Relaxed structures: P42/mnm SnO2(100) on P-3m1 Mg3Sb2(10-11)

5 cells of SnO2(100) on 2 of Mg3Sb2(10-11), with [010] along [1-210]; the film is strained by +2.5% and −4.1% in the plane and +1.3% along its normal. The learned potential PET-MAD placed the film on the substrate, for up to three pairs of terminations. DFT then relaxed up to 6 Å on each side of the interface, with the rest of the substrate held and the rest of the film rigid, and the same atoms of each slab alone.

The interface (42 Mg, 80 O, 28 Sb and 40 Sn atoms), relaxed in r2SCAN+rVV10:
190
Lattice="4.5591 0 0 0 16.4286 0 0 0 57.6" pbc="T T F"
Mg 4.556 1.534 6.94
Mg 2.276 9.749 6.94
Sb 2.276 3.074 7.309
Sb 4.556 11.288 7.309
Mg 4.558 5.121 7.994
Sb 2.277 7.112 7.951
Mg 2.279 13.335 7.994
Sb 4.556 15.327 7.951
Mg 2.276 0.375 8.789
Mg 4.555 8.589 8.789
Mg 2.282 3.335 10.14
Mg 0.002 11.549 10.14
Sb 4.558 4.881 10.867
Sb 2.278 13.095 10.867
Mg 2.284 6.996 11.074
Mg 0.004 15.21 11.074
Sb 2.28 0.794 11.572
Sb 0 9.008 11.572
Mg 0 2.308 12.243
Mg 2.28 10.523 12.243
Mg 0 5.255 13.63
Mg 2.28 13.469 13.63
Sb 2.28 6.769 14.301
Sb 0 14.983 14.301
Mg 2.28 0.623 14.668
Mg 0 8.838 14.668
Sb 0 2.692 15.035
Sb 2.28 10.906 15.035
Mg 2.28 4.206 15.705
Mg 0 12.42 15.705
Mg 2.28 7.153 17.092
Mg 0 15.367 17.092
Sb 2.28 0.453 17.763
Sb 0 8.667 17.763
Mg 0 2.521 18.13
Mg 2.28 10.735 18.13
Sb 2.28 4.589 18.497
Sb 0 12.804 18.497
Mg 0 6.104 19.168
Mg 2.28 14.318 19.168
Mg 2.28 0.836 20.554
Mg 0 9.05 20.554
Sb 0 2.35 21.225
Sb 2.28 10.565 21.225
Mg 2.28 4.419 21.592
Mg 0 12.633 21.592
Sb 0 6.487 21.959
Sb 2.28 14.701 21.959
Mg 2.28 8.002 22.63
Mg 0 16.216 22.63
Mg 0 2.734 24.017
Mg 2.28 10.948 24.017
Sb 2.331 4.229 24.691
Sb 4.54 12.434 24.658
Mg 0.031 6.195 24.805
Mg 2.39 14.765 25.154
Sb 0.107 0.25 25.426
Sb 2.237 8.354 25.432
Mg 4.476 9.928 26.257
Mg 2.382 1.709 26.456
Mg 3.104 4.964 27.413
Mg 4.455 13.041 27.385
Sb 1.003 6.792 27.564
Sb 2.28 14.617 28.201
Sb 3.867 10.612 28.908
Sb 2.931 2.728 29.008
Mg 1.386 8.829 29.492
Mg 1.66 12.101 29.834
Mg 0.154 14.88 30.059
Mg 0.617 3.813 30.161
O 0.833 13.283 31.107
O 0.986 8.419 31.316
O 0.884 5.371 31.588
O 0.603 15.79 31.723
O 0.682 2.552 31.784
Sn 1.509 10.475 32.539
Sn 1.345 0.881 32.726
Sn 1.411 7.133 32.684
Sn 1.446 14.074 32.792
Sn 1.491 4.006 32.938
O 2.396 12.425 33.518
O 2.479 15.69 33.51
O 2.529 2.384 33.583
O 2.506 5.653 33.59
O 2.375 8.814 33.551
O 0.04 10.598 34.083
O 0.088 7.27 34.187
O 0.07 13.976 34.223
O 0.143 0.806 34.322
O 0.118 4.063 34.359
Sn 3.726 8.989 35.088
Sn 3.713 12.267 35.081
Sn 3.737 2.408 35.225
Sn 3.733 5.72 35.222
Sn 3.715 15.574 35.173
O 2.777 4.062 36.03
O 2.796 10.629 35.99
O 2.799 13.928 36.022
O 2.799 0.778 36.053
O 2.825 7.355 36.051
O 0.549 8.985 36.599
O 0.539 12.272 36.597
O 0.545 15.568 36.642
O 0.545 2.423 36.677
O 0.559 5.708 36.66
Sn 1.443 0.777 37.563
Sn 1.443 4.063 37.563
Sn 1.443 7.348 37.563
Sn 1.443 10.634 37.563
Sn 1.443 13.92 37.563
O 2.317 2.426 38.501
O 2.317 5.712 38.501
O 2.317 8.998 38.501
O 2.317 12.283 38.501
O 2.317 15.569 38.501
O 0.039 0.783 39.035
O 0.039 4.069 39.035
O 0.039 7.355 39.035
O 0.039 10.64 39.035
O 0.039 13.926 39.035
Sn 3.723 2.42 39.971
Sn 3.723 5.705 39.971
Sn 3.723 8.991 39.971
Sn 3.723 12.277 39.971
Sn 3.723 15.562 39.971
O 2.844 0.771 40.904
O 2.844 4.057 40.904
O 2.844 7.342 40.904
O 2.844 10.628 40.904
O 2.844 13.914 40.904
O 0.564 2.414 41.446
O 0.564 5.7 41.446
O 0.564 8.986 41.446
O 0.564 12.271 41.446
O 0.564 15.557 41.446
Sn 1.443 0.777 42.379
Sn 1.443 4.063 42.379
Sn 1.443 7.348 42.379
Sn 1.443 10.634 42.379
Sn 1.443 13.92 42.379
O 2.317 2.426 43.316
O 2.317 5.712 43.316
O 2.317 8.998 43.316
O 2.317 12.283 43.316
O 2.317 15.569 43.316
O 0.039 0.783 43.851
O 0.039 4.069 43.851
O 0.039 7.355 43.851
O 0.039 10.64 43.851
O 0.039 13.926 43.851
Sn 3.723 2.42 44.786
Sn 3.723 5.705 44.786
Sn 3.723 8.991 44.786
Sn 3.723 12.277 44.786
Sn 3.723 15.562 44.786
O 2.823 0.777 45.69
O 2.823 4.063 45.69
O 2.823 7.349 45.69
O 2.823 10.634 45.69
O 2.823 13.92 45.69
O 0.54 2.421 46.286
O 0.54 5.707 46.286
O 0.54 8.993 46.286
O 0.54 12.278 46.286
O 0.54 15.564 46.286
Sn 1.45 0.778 47.188
Sn 1.45 4.064 47.188
Sn 1.45 7.349 47.188
Sn 1.45 10.635 47.188
Sn 1.45 13.921 47.188
O 2.4 2.421 48.057
O 2.4 5.707 48.057
O 2.4 8.993 48.057
O 2.4 12.279 48.057
O 2.4 15.564 48.057
O 0.185 0.779 48.768
O 0.185 4.065 48.768
O 0.185 7.35 48.768
O 0.185 10.636 48.768
O 0.185 13.922 48.768
Sn 3.659 2.421 49.631
Sn 3.659 5.707 49.631
Sn 3.659 8.992 49.631
Sn 3.659 12.278 49.631
Sn 3.659 15.564 49.631
O 3.051 0.777 50.637
O 3.051 4.063 50.637
O 3.051 7.349 50.637
O 3.051 10.634 50.637
O 3.051 13.92 50.637

The strained slab of P42/mnm SnO2(100) alone (80 O and 40 Sn atoms), relaxed in r2SCAN+rVV10:
120
Lattice="4.5591 0 0 0 16.4286 0 0 0 32" pbc="T T F"
O 0.743 2.425 6.544
O 0.743 5.71 6.544
O 0.743 8.996 6.544
O 0.743 12.282 6.544
O 0.743 15.567 6.544
Sn 1.359 0.782 7.549
Sn 1.358 4.068 7.549
Sn 1.359 7.353 7.549
Sn 1.358 10.639 7.549
Sn 1.359 13.925 7.549
O 2.447 2.425 8.41
O 2.447 5.71 8.41
O 2.447 8.997 8.41
O 2.447 12.282 8.41
O 2.447 15.568 8.41
O 0.102 0.782 9.117
O 0.102 4.068 9.117
O 0.103 7.354 9.117
O 0.102 10.639 9.117
O 0.103 13.925 9.116
Sn 3.71 2.425 9.989
Sn 3.71 5.711 9.989
Sn 3.71 8.996 9.989
Sn 3.71 12.282 9.989
Sn 3.71 15.568 9.989
O 2.801 0.782 10.892
O 2.801 4.068 10.892
O 2.801 7.354 10.892
O 2.801 10.64 10.892
O 2.801 13.925 10.892
O 0.525 2.425 11.482
O 0.525 5.71 11.482
O 0.525 8.996 11.482
O 0.525 12.282 11.482
O 0.525 15.567 11.482
Sn 1.425 0.781 12.389
Sn 1.425 4.067 12.389
Sn 1.425 7.353 12.389
Sn 1.425 10.638 12.389
Sn 1.425 13.924 12.389
O 2.299 2.43 13.327
O 2.299 5.716 13.327
O 2.299 9.002 13.327
O 2.299 12.288 13.327
O 2.299 15.573 13.327
O 0.021 0.787 13.861
O 0.021 4.073 13.861
O 0.021 7.359 13.861
O 0.021 10.645 13.861
O 0.021 13.93 13.861
Sn 3.704 2.424 14.797
Sn 3.704 5.71 14.797
Sn 3.704 8.995 14.797
Sn 3.704 12.281 14.797
Sn 3.704 15.567 14.797
O 2.826 0.775 15.73
O 2.826 4.061 15.73
O 2.826 7.347 15.73
O 2.826 10.632 15.73
O 2.826 13.918 15.73
O 0.546 2.418 16.272
O 0.546 5.704 16.272
O 0.546 8.99 16.272
O 0.546 12.275 16.272
O 0.546 15.561 16.272
Sn 1.425 0.781 17.204
Sn 1.425 4.067 17.204
Sn 1.425 7.353 17.204
Sn 1.425 10.638 17.204
Sn 1.425 13.924 17.204
O 2.299 2.43 18.142
O 2.299 5.716 18.142
O 2.299 9.002 18.142
O 2.299 12.288 18.142
O 2.299 15.573 18.142
O 0.021 0.787 18.676
O 0.021 4.073 18.676
O 0.021 7.359 18.676
O 0.021 10.645 18.676
O 0.021 13.93 18.676
Sn 3.704 2.424 19.612
Sn 3.704 5.71 19.612
Sn 3.704 8.995 19.612
Sn 3.704 12.281 19.612
Sn 3.704 15.567 19.612
O 2.805 0.781 20.515
O 2.805 4.067 20.515
O 2.805 7.353 20.515
O 2.805 10.639 20.515
O 2.805 13.924 20.515
O 0.522 2.425 21.112
O 0.522 5.711 21.112
O 0.522 8.997 21.112
O 0.522 12.283 21.112
O 0.522 15.568 21.112
Sn 1.432 0.782 22.014
Sn 1.432 4.068 22.014
Sn 1.432 7.354 22.014
Sn 1.432 10.639 22.014
Sn 1.432 13.925 22.014
O 2.381 2.426 22.883
O 2.381 5.711 22.883
O 2.381 8.997 22.883
O 2.381 12.283 22.883
O 2.381 15.569 22.883
O 0.167 0.783 23.594
O 0.167 4.069 23.594
O 0.167 7.354 23.594
O 0.167 10.64 23.594
O 0.167 13.926 23.594
Sn 3.641 2.425 24.456
Sn 3.641 5.711 24.456
Sn 3.641 8.996 24.456
Sn 3.641 12.282 24.456
Sn 3.641 15.568 24.456
O 3.033 0.781 25.463
O 3.033 4.067 25.463
O 3.033 7.353 25.463
O 3.033 10.639 25.463
O 3.033 13.924 25.463
